Relaxed structures from a DFT study of the reaction O-Ga(NMe2)2* + H2O → O-Ga(NMe2)(OH)* + HNMe2 (co-reactant's ligand exchange; following O-H* + Ga(NMe2)3 → O-Ga(NMe2)2* + HNMe2; the grafted Ga is bonded to one O and one OH of the surface) on amorphous InGaZnO4 with 6.9 OH per nm²

They can include metastable forms and reference structures, such as a clean host or a free molecule. Learned potentials proposed many of the starting structures, and made any amorphous part.

A slab (C4Ga13H25In12N2O55Zn12), relaxed in r2SCAN+rVV10 with the first 49 atoms held:
123
Lattice="10.829 0 0 0.3179 10.7511 0 0 0 27.5" pbc="T T F"
H 6.159 1.301 6.038
H 9.985 6.903 6
O 6.706 1.677 6.732
H 1.831 8.44 6.737
O 10.09 6.826 6.95
O 8.868 9.608 7.05
H 6.772 5.285 7.134
O 2.513 8.651 7.381
H 3.297 10.146 7.561
Zn 3.717 7.121 7.902
Zn 6.086 3.032 8.03
O 6.423 4.947 7.963
O 2.601 5.678 8.016
In 7.698 0.346 8.124
Zn 0.766 6.134 8.088
Ga 9.493 8.29 8.071
O 3.888 10.652 8.162
O 5.386 7.717 8.442
O 4.489 2.702 9.114
O 0.259 7.92 9.051
O 1.716 3.176 9.243
Zn 1.709 9.127 9.236
Ga 4.83 9.322 9.173
O 7.258 2.042 9.269
In 2.622 1.39 9.402
H 9.552 5.044 9.396
O 10.501 5.272 9.447
O 6.345 10.305 9.376
O 8.415 7.617 9.45
In 3.377 4.463 9.578
In 6.727 6.307 9.645
O 9.246 10.389 9.787
O 0.994 0.127 9.881
O 3.435 8.629 10.243
In 5.629 1.426 10.6
O 8.09 4.944 10.619
O 4.987 5.459 10.582
Ga 10.218 0.599 10.681
O 9.913 2.411 10.734
Zn 8.079 2.971 10.749
In 10.23 7.105 10.838
In 7.68 9.351 10.783
In 0.573 3.853 10.89
O 3.678 0.929 11.12
O 2.184 5.177 11.183
Zn 4.381 7.154 11.381
O 6.287 7.765 11.385
O 6.467 2.804 11.964
Zn 2.419 8.977 11.968
O 0.572 8.5 11.875
O 6.585 0.074 11.975
O 1.532 2.365 12.12
O 10.397 5.545 12.217
Zn 5.67 4.563 12.283
Ga 8.675 4.983 12.434
O 8.78 8.32 12.428
O 9.96 0.339 12.519
Ga 2.88 1.193 12.859
O 3.293 7.313 12.9
Ga 7.137 7.563 13.07
Ga 10.291 9.334 13.075
O 8.911 3.317 13.201
O 7.182 5.73 13.224
In 2.309 5.424 13.287
O 3.05 10.109 13.316
In 10.743 2.174 13.449
In 6.491 1.211 13.626
O 4.293 4.645 13.698
O 4.421 1.676 13.876
Zn 4.098 8.617 14.137
O 5.998 8.475 14.158
O 1.621 1.322 14.445
O 0.955 4.051 14.539
Ga 4.738 3.25 14.782
O 10.812 9.598 14.819
O 1.388 6.535 14.89
O 6.589 2.894 15.009
Ga 8.383 3.319 14.998
O 7.663 10.739 15.123
H 6.114 5.981 15.233
Zn 1.89 10.281 15.192
H 1.892 7.247 15.331
O 9.695 2.047 15.405
O 8.377 7.915 15.468
Ga 6.96 9.119 15.621
Zn 9.174 0.253 15.707
O 9.096 4.849 15.655
O 2.965 8.714 15.748
Ga 0.191 5.318 15.779
In 1.523 2.532 16.09
O 6.392 5.885 16.154
Zn 10.265 8.384 16.222
O 3.623 3.171 16.289
Ga 8.388 6.351 16.478
H 3.492 8.877 16.542
H 3.758 3.874 16.937
H 3.237 5.907 16.92
O 10.294 6.648 16.915
O 1.426 0.647 17.011
O 5.941 8.8 17.074
O 0.842 4.162 17.222
O 10.008 10.037 17.333
H 0.619 0.392 17.481
Ga 5.835 7.062 17.568
H 0.225 4.082 17.953
C 3.149 6.176 17.979
H 2.503 7.07 18.02
H 9.386 9.996 18.063
H 7.13 4.492 18.335
N 7.615 6.545 18.313
H 2.602 5.373 18.489
N 4.455 6.361 18.572
H 8.08 8.537 18.738
C 7.63 5.228 18.968
H 8.661 4.902 19.153
H 9.353 7.375 19.205
C 8.274 7.548 19.155
H 7.105 5.263 19.928
C 4.349 6.811 19.944
H 3.789 7.755 20.051
H 7.861 7.525 20.169
H 5.339 6.964 20.382
H 3.832 6.058 20.556

A slab (C4Ga13H25In12N2O55Zn12), relaxed in r2SCAN+rVV10 with the first 49 atoms held:
123
Lattice="10.829 0 0 0.3179 10.7511 0 0 0 27.5" pbc="T T F"
H 6.159 1.301 6.038
H 9.985 6.903 6
O 6.706 1.677 6.732
H 1.831 8.44 6.737
O 10.09 6.826 6.95
O 8.868 9.608 7.05
H 6.772 5.285 7.134
O 2.513 8.651 7.381
H 3.297 10.146 7.561
Zn 3.717 7.121 7.902
Zn 6.086 3.032 8.03
O 6.423 4.947 7.963
O 2.601 5.678 8.016
In 7.698 0.346 8.124
Zn 0.766 6.134 8.088
Ga 9.493 8.29 8.071
O 3.888 10.652 8.162
O 5.386 7.717 8.442
O 4.489 2.702 9.114
O 0.259 7.92 9.051
O 1.716 3.176 9.243
Zn 1.709 9.127 9.236
Ga 4.83 9.322 9.173
O 7.258 2.042 9.269
In 2.622 1.39 9.402
H 9.552 5.044 9.396
O 10.501 5.272 9.447
O 6.345 10.305 9.376
O 8.415 7.617 9.45
In 3.377 4.463 9.578
In 6.727 6.307 9.645
O 9.246 10.389 9.787
O 0.994 0.127 9.881
O 3.435 8.629 10.243
In 5.629 1.426 10.6
O 8.09 4.944 10.619
O 4.987 5.459 10.582
Ga 10.218 0.599 10.681
O 9.913 2.411 10.734
Zn 8.079 2.971 10.749
In 10.23 7.105 10.838
In 7.68 9.351 10.783
In 0.573 3.853 10.89
O 3.678 0.929 11.12
O 2.184 5.177 11.183
Zn 4.381 7.154 11.381
O 6.287 7.765 11.385
O 6.467 2.804 11.964
Zn 2.419 8.977 11.968
O 6.672 0.136 11.937
O 0.589 8.451 11.941
O 1.517 2.338 12.078
O 10.376 5.555 12.231
Zn 5.685 4.58 12.262
Ga 8.65 4.991 12.435
O 8.799 8.34 12.437
O 10.019 0.314 12.543
Ga 2.89 1.241 12.839
O 3.286 7.322 12.9
Ga 10.314 9.311 13.137
O 8.88 3.303 13.188
O 7.142 5.727 13.19
Ga 7.162 7.58 13.172
In 2.322 5.437 13.289
O 2.936 10.158 13.335
In 10.734 2.189 13.431
In 6.554 1.279 13.579
O 4.234 4.536 13.57
O 4.449 1.608 13.895
O 5.956 8.818 13.894
Zn 4.107 8.71 13.97
O 1.672 1.442 14.437
O 0.886 4.103 14.396
Ga 4.701 3.226 14.75
O 10.887 9.586 14.912
O 6.571 2.93 15.024
Ga 8.375 3.335 14.992
O 7.482 0.069 15.053
H 4.942 6.225 15.114
O 7.89 7.769 15.134
Zn 1.908 10.383 15.116
O 1.709 6.437 15.156
O 9.716 2.095 15.419
Ga 6.882 9.291 15.413
O 9.039 4.92 15.574
Ga 0.167 5.383 15.605
Zn 9.28 0.264 15.724
O 3.315 8.817 15.815
In 1.604 2.693 16.039
O 3.602 3.418 16.241
C 5.214 6.139 16.169
H 5.919 5.299 16.26
Ga 8.475 6.532 16.328
H 4.108 9.158 16.32
O 10.266 6.847 16.545
H 5.738 7.038 16.502
Ga 2.672 7.143 16.537
H 3.66 4.43 16.566
Zn 10.936 8.598 16.689
O 5.69 9.502 16.803
O 1.444 0.764 16.94
N 4.023 5.884 16.987
O 0.693 4.246 17.151
H 5.761 10.392 17.164
H 0.7 0.574 17.526
O 9.968 10.138 17.451
H 10.712 3.953 17.586
O 7.614 6.505 17.923
N 1.641 7.995 17.949
H 2.822 9.765 17.998
H 9.228 9.957 18.035
C 4.396 5.781 18.402
H 5.12 4.969 18.528
H 0.587 6.24 18.507
H 8.269 6.378 18.615
C 2.398 9.032 18.674
H 4.873 6.693 18.779
H 3.514 5.55 19
C 1.034 7.115 18.966
H 3.195 8.582 19.279
H 1.723 9.564 19.354
H 0.258 7.661 19.518
H 1.789 6.797 19.694

A slab (C4Ga13H25In12N2O55Zn12), relaxed in r2SCAN+rVV10 with the first 49 atoms held:
123
Lattice="10.829 0 0 0.3179 10.7511 0 0 0 27.5" pbc="T T F"
H 6.159 1.301 6.038
H 9.985 6.903 6
O 6.706 1.677 6.732
H 1.832 8.44 6.737
O 10.09 6.826 6.95
O 8.868 9.608 7.05
H 6.772 5.285 7.134
O 2.513 8.651 7.381
H 3.297 10.146 7.561
Zn 3.717 7.121 7.902
Zn 6.086 3.032 8.03
O 6.423 4.947 7.963
O 2.601 5.678 8.016
In 7.698 0.346 8.124
Zn 0.766 6.134 8.088
Ga 9.493 8.29 8.071
O 3.888 10.652 8.162
O 5.386 7.717 8.442
O 4.489 2.702 9.114
O 0.259 7.92 9.051
O 1.716 3.176 9.243
Zn 1.709 9.127 9.236
Ga 4.83 9.322 9.173
O 7.258 2.042 9.269
In 2.622 1.39 9.402
H 9.552 5.044 9.396
O 10.501 5.272 9.447
O 8.415 7.617 9.45
O 6.345 10.305 9.376
In 3.377 4.463 9.578
In 6.727 6.307 9.645
O 9.246 10.39 9.787
O 0.994 0.127 9.881
O 3.435 8.628 10.243
In 5.629 1.426 10.6
O 8.09 4.944 10.619
O 4.987 5.459 10.582
Ga 10.218 0.599 10.681
O 9.913 2.411 10.734
Zn 8.079 2.971 10.749
In 10.23 7.105 10.838
In 7.68 9.351 10.783
In 0.573 3.853 10.89
O 3.678 0.929 11.12
O 2.184 5.177 11.183
Zn 4.381 7.154 11.381
O 6.286 7.765 11.385
O 6.467 2.804 11.964
Zn 2.419 8.978 11.968
O 0.549 8.522 11.881
O 6.557 0.056 11.98
O 1.535 2.333 12.107
O 10.397 5.54 12.196
Zn 5.671 4.561 12.289
Ga 8.678 4.993 12.426
O 9.961 0.332 12.529
O 8.746 8.315 12.497
Ga 2.886 1.198 12.884
O 3.329 7.338 12.91
Ga 7.079 7.54 13.055
Ga 10.279 9.33 13.121
O 8.915 3.308 13.161
O 7.174 5.716 13.202
In 2.339 5.437 13.254
O 3.035 10.121 13.326
In 10.752 2.166 13.438
In 6.51 1.228 13.616
O 4.293 4.639 13.686
O 4.434 1.682 13.903
Zn 4.083 8.646 14.185
O 6.003 8.333 14.292
O 0.978 4.074 14.44
O 1.603 1.357 14.505
O 1.18 6.66 14.588
Ga 4.743 3.27 14.808
Ga 8.393 3.405 14.949
O 10.712 9.578 14.897
O 6.615 2.888 15.008
O 7.729 10.682 15.03
H 1.672 7.314 15.121
Zn 1.825 10.326 15.259
O 9.686 2.135 15.419
O 9.067 5.08 15.392
H 5.825 6.007 15.535
Ga 0.159 5.383 15.562
Zn 9.182 0.324 15.721
O 2.858 8.721 15.728
Ga 6.898 9.177 15.691
In 1.387 2.644 16.135
O 8.183 7.914 16.133
O 3.562 3.244 16.277
O 6.209 5.59 16.317
Zn 10.1 8.446 16.416
Ga 7.948 6.124 16.481
H 3.371 8.812 16.542
H 3.716 3.992 16.867
O 10.72 6.758 16.937
O 5.61 9.491 16.931
O 1.338 0.742 17.049
O 0.511 4.253 17.127
H 5.469 10.433 17.067
O 9.88 10.148 17.423
H 0.579 0.507 17.599
H 8.561 3.39 17.71
H 9.171 10.136 18.071
N 8.538 5.436 18.249
H 6.983 3.978 18.297
Ga 10.559 5.497 18.281
C 8.066 4.046 18.431
H 8.282 7.321 19.168
H 6.883 6.245 19.308
C 7.977 6.283 19.322
H 8.324 3.694 19.435
H 1.471 3.761 19.737
N 0.372 5.532 20.004
H 2.481 5.184 20.064
C 1.519 4.695 20.3
H 8.334 5.949 20.3
H 1.352 7.369 20.484
H 10.413 7.429 20.463
C 0.438 6.796 20.711
H 1.54 4.442 21.368
H 0.421 6.629 21.797

A slab (C4Ga13H25In12N2O55Zn12), relaxed in r2SCAN+rVV10 with the first 49 atoms held:
123
Lattice="10.829 0 0 0.3179 10.7511 0 0 0 27.5" pbc="T T F"
H 6.159 1.301 6.038
H 9.985 6.903 6
O 6.706 1.677 6.732
H 1.831 8.44 6.737
O 10.09 6.826 6.95
O 8.868 9.608 7.05
H 6.772 5.285 7.134
O 2.513 8.651 7.381
H 3.297 10.146 7.561
Zn 3.717 7.121 7.902
Zn 6.086 3.032 8.03
O 6.423 4.947 7.963
O 2.601 5.678 8.016
In 7.698 0.346 8.124
Zn 0.766 6.134 8.088
Ga 9.493 8.29 8.071
O 3.888 10.652 8.162
O 5.386 7.717 8.442
O 4.489 2.702 9.114
O 0.259 7.92 9.051
O 1.716 3.176 9.243
Zn 1.709 9.127 9.236
Ga 4.83 9.322 9.173
O 7.258 2.042 9.269
In 2.622 1.39 9.402
H 9.552 5.044 9.396
O 10.501 5.272 9.447
O 6.345 10.305 9.376
O 8.415 7.617 9.45
In 3.377 4.463 9.578
In 6.727 6.307 9.645
O 9.246 10.389 9.787
O 0.994 0.127 9.881
O 3.435 8.629 10.243
In 5.629 1.426 10.6
O 8.09 4.944 10.619
O 4.987 5.459 10.582
Ga 10.218 0.599 10.681
O 9.913 2.411 10.734
Zn 8.079 2.971 10.749
In 10.23 7.105 10.838
In 7.68 9.351 10.783
In 0.573 3.853 10.89
O 3.678 0.929 11.12
O 2.184 5.177 11.183
Zn 4.381 7.154 11.381
O 6.287 7.765 11.385
O 6.467 2.804 11.964
Zn 2.419 8.977 11.968
O 0.57 8.497 11.879
O 6.584 0.071 11.991
O 1.519 2.362 12.134
Zn 5.675 4.549 12.249
O 10.405 5.556 12.219
Ga 8.685 4.989 12.429
O 8.775 8.328 12.439
O 9.97 0.334 12.519
Ga 2.869 1.199 12.861
O 3.276 7.315 12.889
Ga 7.131 7.57 13.065
Ga 10.298 9.334 13.083
O 8.933 3.331 13.182
O 7.19 5.736 13.22
In 2.314 5.422 13.286
O 3.028 10.122 13.312
In 10.742 2.157 13.483
In 6.429 1.139 13.68
O 4.31 4.661 13.651
O 4.387 1.695 13.914
O 5.962 8.474 14.123
Zn 4.06 8.618 14.128
O 1.627 1.333 14.474
O 0.989 4.047 14.547
Ga 4.764 3.297 14.77
O 10.775 9.594 14.842
O 1.406 6.527 14.912
O 6.593 2.855 14.985
Ga 8.377 3.299 14.966
H 6.319 5.752 15.014
Zn 1.851 10.311 15.233
H 1.895 7.256 15.338
O 7.496 10.676 15.269
O 9.605 1.964 15.359
O 8.32 7.897 15.514
Zn 9.049 0.204 15.74
O 9.154 4.791 15.651
O 2.95 8.758 15.749
Ga 6.834 9.005 15.674
Ga 0.22 5.305 15.797
O 6.504 5.667 15.963
In 1.701 2.596 16.085
Zn 10.224 8.376 16.241
O 3.695 3.399 16.295
Ga 8.394 6.286 16.441
H 3.549 8.898 16.498
H 3.763 4.282 16.762
O 10.272 6.631 16.92
O 1.496 0.725 17.042
O 5.698 8.457 16.995
O 0.908 4.177 17.243
Ga 5.691 6.676 17.351
O 9.951 10.013 17.359
H 0.686 0.539 17.535
H 2.782 7.252 17.514
H 0.257 4.033 17.935
N 4.172 5.722 17.942
H 9.335 9.936 18.092
H 7.454 4.257 18.248
N 7.494 6.37 18.23
C 3.027 6.559 18.316
H 2.15 5.926 18.483
H 7.648 8.421 18.644
H 5.211 4.053 18.716
C 7.771 5.084 18.888
C 4.426 4.752 19.008
H 8.848 4.984 19.078
C 7.959 7.471 19.083
H 3.517 4.164 19.186
H 3.207 7.14 19.233
H 9.049 7.446 19.186
H 7.25 5.004 19.847
H 4.704 5.219 19.966
H 7.51 7.4 20.08

A slab (C4Ga13H27In12N2O56Zn12), relaxed in r2SCAN+rVV10 with the first 49 atoms held:
126
Lattice="10.829 0 0 0.3179 10.7511 0 0 0 27.5" pbc="T T F"
H 6.159 1.301 6.038
H 9.985 6.903 6
O 6.706 1.677 6.732
H 1.831 8.44 6.737
O 10.09 6.826 6.95
O 8.868 9.608 7.05
H 6.772 5.285 7.134
O 2.513 8.651 7.381
H 3.297 10.146 7.561
Zn 3.717 7.121 7.902
Zn 6.086 3.032 8.03
O 6.423 4.947 7.963
O 2.601 5.678 8.016
In 7.698 0.346 8.124
Zn 0.766 6.134 8.088
Ga 9.493 8.29 8.071
O 3.888 10.652 8.162
O 5.386 7.717 8.442
O 4.489 2.702 9.114
O 0.259 7.92 9.051
O 1.716 3.176 9.243
Zn 1.709 9.127 9.236
Ga 4.83 9.322 9.173
O 7.258 2.042 9.269
In 2.622 1.39 9.402
H 9.552 5.044 9.396
O 10.501 5.272 9.447
O 6.345 10.305 9.376
O 8.415 7.617 9.45
In 3.377 4.463 9.578
In 6.727 6.307 9.645
O 9.246 10.389 9.787
O 0.994 0.127 9.881
O 3.435 8.629 10.243
In 5.629 1.426 10.6
O 8.09 4.944 10.619
O 4.987 5.459 10.582
Ga 10.218 0.599 10.681
O 9.913 2.411 10.734
Zn 8.079 2.971 10.749
In 10.23 7.105 10.838
In 7.68 9.351 10.783
In 0.573 3.853 10.89
O 3.678 0.929 11.12
O 2.184 5.177 11.183
Zn 4.381 7.154 11.381
O 6.287 7.765 11.385
O 6.467 2.804 11.964
Zn 2.419 8.977 11.968
O 0.569 8.501 11.877
O 6.58 0.072 11.975
O 1.537 2.365 12.117
O 10.396 5.542 12.214
Zn 5.674 4.568 12.281
Ga 8.675 4.982 12.434
O 8.774 8.321 12.433
O 9.962 0.338 12.52
Ga 2.884 1.191 12.862
O 3.298 7.316 12.899
Ga 7.133 7.557 13.071
Ga 10.289 9.33 13.085
O 8.902 3.314 13.2
O 7.182 5.726 13.223
In 2.312 5.422 13.283
O 3.055 10.107 13.318
In 10.745 2.179 13.442
In 6.507 1.231 13.614
O 4.295 4.644 13.69
O 4.431 1.668 13.878
Zn 4.095 8.618 14.141
O 5.996 8.453 14.187
O 1.622 1.322 14.443
O 0.939 4.048 14.533
Ga 4.732 3.248 14.775
O 10.806 9.591 14.827
O 1.396 6.53 14.87
O 6.591 2.902 15.025
Ga 8.389 3.331 15.001
O 7.371 0.006 15.097
Zn 1.868 10.284 15.188
H 6.064 6.016 15.287
H 1.886 7.268 15.293
O 9.714 2.07 15.41
O 8.394 7.907 15.467
Ga 7.009 9.133 15.592
Zn 9.203 0.273 15.711
O 9.106 4.857 15.66
O 2.905 8.685 15.714
Ga 0.205 5.343 15.772
In 1.49 2.537 16.086
O 6.387 5.928 16.193
O 3.601 3.193 16.27
Zn 10.242 8.43 16.296
Ga 8.407 6.352 16.494
H 3.335 8.746 16.575
H 3.626 3.993 16.811
O 10.309 6.663 16.92
O 1.396 0.653 17.01
O 6.064 8.88 17.123
O 0.947 4.235 17.206
O 9.956 10.078 17.353
H 0.589 0.403 17.488
Ga 5.874 7.136 17.601
H 0.433 4.242 18.018
H 9.193 10.168 17.953
H 6.836 10.015 18.127
H 6.866 0.76 18.25
H 7.065 4.454 18.223
N 7.629 6.49 18.322
H 2.928 5.163 18.426
H 2.401 7.641 18.442
H 4.642 4.677 18.501
N 4.322 6.749 18.477
O 7.459 10.647 18.569
H 3.768 8.763 18.656
C 3.915 5.418 18.847
H 8.369 8.398 18.819
C 7.538 5.148 18.921
C 3.393 7.767 18.908
H 8.538 4.77 19.164
C 8.323 7.397 19.243
H 9.345 7.052 19.424
H 6.952 5.173 19.846
H 3.83 5.295 19.939
H 3.241 7.746 19.998
H 7.788 7.456 20.196

A slab (C4Ga13H27In12N2O56Zn12), relaxed in r2SCAN+rVV10 with the first 49 atoms held:
126
Lattice="10.829 0 0 0.3179 10.7511 0 0 0 27.5" pbc="T T F"
H 6.159 1.301 6.038
H 9.985 6.903 6
O 6.706 1.677 6.732
H 1.831 8.44 6.737
O 10.09 6.826 6.95
O 8.868 9.608 7.05
H 6.772 5.285 7.134
O 2.513 8.651 7.381
H 3.297 10.146 7.561
Zn 3.717 7.121 7.902
Zn 6.086 3.032 8.03
O 6.423 4.947 7.963
O 2.601 5.678 8.016
In 7.698 0.346 8.124
Zn 0.766 6.134 8.088
Ga 9.493 8.29 8.071
O 3.888 10.652 8.162
O 5.386 7.717 8.442
O 4.489 2.702 9.114
O 0.259 7.92 9.051
O 1.716 3.176 9.243
Zn 1.709 9.127 9.236
Ga 4.83 9.322 9.173
O 7.258 2.042 9.269
In 2.622 1.39 9.402
H 9.552 5.044 9.396
O 10.501 5.272 9.447
O 6.345 10.305 9.376
O 8.415 7.617 9.45
In 3.377 4.463 9.578
In 6.727 6.307 9.645
O 9.246 10.389 9.787
O 0.994 0.127 9.881
O 3.435 8.629 10.243
In 5.629 1.426 10.6
O 8.09 4.944 10.619
O 4.987 5.459 10.582
Ga 10.218 0.599 10.681
O 9.913 2.411 10.734
Zn 8.079 2.971 10.749
In 10.23 7.105 10.838
In 7.68 9.351 10.783
In 0.573 3.853 10.89
O 3.678 0.929 11.12
O 2.184 5.177 11.183
Zn 4.381 7.154 11.381
O 6.287 7.765 11.385
O 6.467 2.804 11.964
Zn 2.419 8.977 11.968
O 0.574 8.511 11.86
O 6.586 0.075 11.978
O 1.529 2.37 12.126
O 10.405 5.526 12.192
Zn 5.682 4.568 12.279
Ga 8.683 4.979 12.432
O 8.791 8.317 12.434
O 9.969 0.334 12.524
Ga 2.886 1.21 12.86
O 3.314 7.319 12.93
Ga 7.148 7.558 13.063
Ga 10.313 9.326 13.095
O 8.929 3.324 13.21
O 7.195 5.728 13.23
In 2.253 5.444 13.267
O 3.038 10.126 13.307
In 10.753 2.162 13.47
In 6.527 1.217 13.63
O 4.304 4.668 13.688
O 4.443 1.67 13.869
Zn 4.145 8.698 14.094
O 6.031 8.471 14.164
O 1.651 1.351 14.46
O 1.017 4.087 14.545
O 1.008 6.688 14.561
Ga 4.754 3.247 14.764
O 10.836 9.626 14.837
O 6.612 2.914 14.989
Ga 8.405 3.358 15.012
H 1.554 7.345 15.015
H 4.053 5.92 15.108
O 7.662 10.743 15.147
Zn 1.905 10.317 15.224
O 9.7 2.066 15.408
H 6.25 5.909 15.359
O 8.408 7.949 15.555
Zn 9.172 0.276 15.729
O 9.134 4.892 15.654
Ga 0.197 5.368 15.737
Ga 6.966 9.113 15.651
O 3.069 8.786 15.77
O 3.577 6.058 15.949
H 3.358 7.011 16.002
In 1.61 2.588 16.102
O 3.671 3.28 16.283
O 6.52 5.85 16.285
Zn 10.281 8.43 16.273
H 3.654 9.032 16.505
H 3.596 4.208 16.577
Ga 8.458 6.378 16.57
O 10.372 6.68 16.946
O 1.487 0.7 17.02
O 5.88 8.784 17.053
O 0.972 4.279 17.161
O 10.065 10.099 17.354
H 0.681 0.46 17.5
Ga 5.86 7.069 17.648
H 0.584 4.367 18.035
H 9.477 10.061 18.111
N 7.694 6.648 18.38
H 2.613 7.407 18.374
H 7.361 4.568 18.536
H 3.221 5.061 18.481
H 8.051 8.687 18.677
H 4.894 4.589 18.829
N 4.553 6.667 18.875
H 3.81 8.631 18.865
C 3.467 7.61 19.046
C 4.112 5.308 19.084
C 7.741 5.392 19.145
C 8.264 7.738 19.175
H 9.345 7.617 19.297
H 8.769 5.161 19.446
H 7.125 5.468 20.048
H 3.838 5.142 20.137
H 3.079 7.567 20.073
H 7.793 7.771 20.163

A slab (C4Ga13H27In12N2O56Zn12), relaxed in r2SCAN+rVV10 with the first 49 atoms held:
126
Lattice="10.829 0 0 0.3179 10.7511 0 0 0 27.5" pbc="T T F"
H 6.159 1.301 6.038
H 9.985 6.903 6
O 6.706 1.677 6.732
H 1.831 8.44 6.737
O 10.09 6.826 6.95
O 8.868 9.608 7.05
H 6.772 5.285 7.134
O 2.513 8.651 7.381
H 3.297 10.146 7.561
Zn 3.717 7.121 7.902
Zn 6.086 3.032 8.03
O 6.423 4.947 7.963
O 2.601 5.678 8.016
In 7.698 0.346 8.124
Zn 0.766 6.134 8.088
Ga 9.493 8.29 8.071
O 3.888 10.652 8.162
O 5.386 7.717 8.442
O 4.489 2.702 9.114
O 0.259 7.92 9.051
O 1.716 3.176 9.243
Zn 1.709 9.127 9.236
Ga 4.83 9.322 9.173
O 7.258 2.042 9.269
In 2.622 1.39 9.402
H 9.552 5.044 9.396
O 10.501 5.272 9.447
O 6.345 10.305 9.376
O 8.415 7.617 9.45
In 3.377 4.463 9.578
In 6.727 6.307 9.645
O 9.246 10.389 9.787
O 0.994 0.127 9.881
O 3.435 8.629 10.243
In 5.629 1.426 10.6
O 8.09 4.944 10.619
O 4.987 5.459 10.582
Ga 10.218 0.599 10.681
O 9.913 2.411 10.734
Zn 8.079 2.971 10.749
In 10.23 7.105 10.838
In 7.68 9.351 10.783
In 0.573 3.853 10.89
O 3.678 0.929 11.12
O 2.184 5.177 11.183
Zn 4.381 7.154 11.381
O 6.287 7.765 11.385
O 6.467 2.804 11.964
Zn 2.419 8.977 11.968
O 0.573 8.497 11.871
O 6.588 0.072 11.991
O 1.515 2.362 12.135
Zn 5.675 4.551 12.248
O 10.405 5.554 12.218
Ga 8.685 4.989 12.431
O 8.778 8.325 12.438
O 9.969 0.336 12.524
Ga 2.864 1.198 12.861
O 3.279 7.317 12.89
Ga 7.13 7.571 13.062
Ga 10.304 9.33 13.075
O 8.927 3.331 13.192
O 7.189 5.737 13.224
In 2.312 5.424 13.285
O 3.029 10.122 13.313
In 10.74 2.17 13.492
O 4.307 4.664 13.646
In 6.424 1.148 13.672
O 4.381 1.698 13.913
O 5.974 8.492 14.115
Zn 4.066 8.615 14.132
O 1.618 1.333 14.475
O 0.991 4.043 14.549
Ga 4.756 3.303 14.767
O 10.78 9.583 14.834
O 1.402 6.528 14.903
O 6.584 2.856 14.984
Ga 8.366 3.326 14.978
H 6.353 5.757 15.033
Zn 1.865 10.31 15.238
H 1.894 7.256 15.33
O 7.478 10.706 15.295
O 9.586 1.97 15.378
O 8.328 7.927 15.55
O 9.157 4.825 15.629
Zn 9.07 0.161 15.668
O 2.945 8.744 15.745
Ga 6.828 9.016 15.681
Ga 0.221 5.31 15.796
O 6.53 5.676 15.984
In 1.71 2.595 16.092
O 3.699 3.403 16.296
Zn 10.236 8.39 16.279
Ga 8.407 6.306 16.471
H 3.552 8.87 16.491
H 3.78 4.284 16.771
O 10.288 6.637 16.931
O 1.515 0.722 17.041
O 5.655 8.462 16.965
H 7.188 1.762 17.08
O 0.9 4.174 17.233
H 8.676 2.029 17.271
O 10.007 10.061 17.334
Ga 5.703 6.689 17.364
H 0.7 0.521 17.521
H 2.786 7.217 17.545
O 7.825 2.095 17.729
N 4.2 5.7 17.943
H 0.289 4.069 17.968
H 9.4 10.068 18.079
C 3.046 6.514 18.336
N 7.507 6.46 18.251
H 7.544 4.341 18.415
H 2.179 5.868 18.498
H 7.63 8.541 18.543
H 5.295 4.054 18.695
C 4.484 4.719 18.994
C 7.81 5.225 18.996
C 7.946 7.622 19.037
H 3.595 4.099 19.161
H 8.884 5.182 19.215
H 9.036 7.616 19.153
H 3.223 7.083 19.261
H 7.273 5.197 19.949
H 4.744 5.181 19.959
H 7.49 7.602 20.033
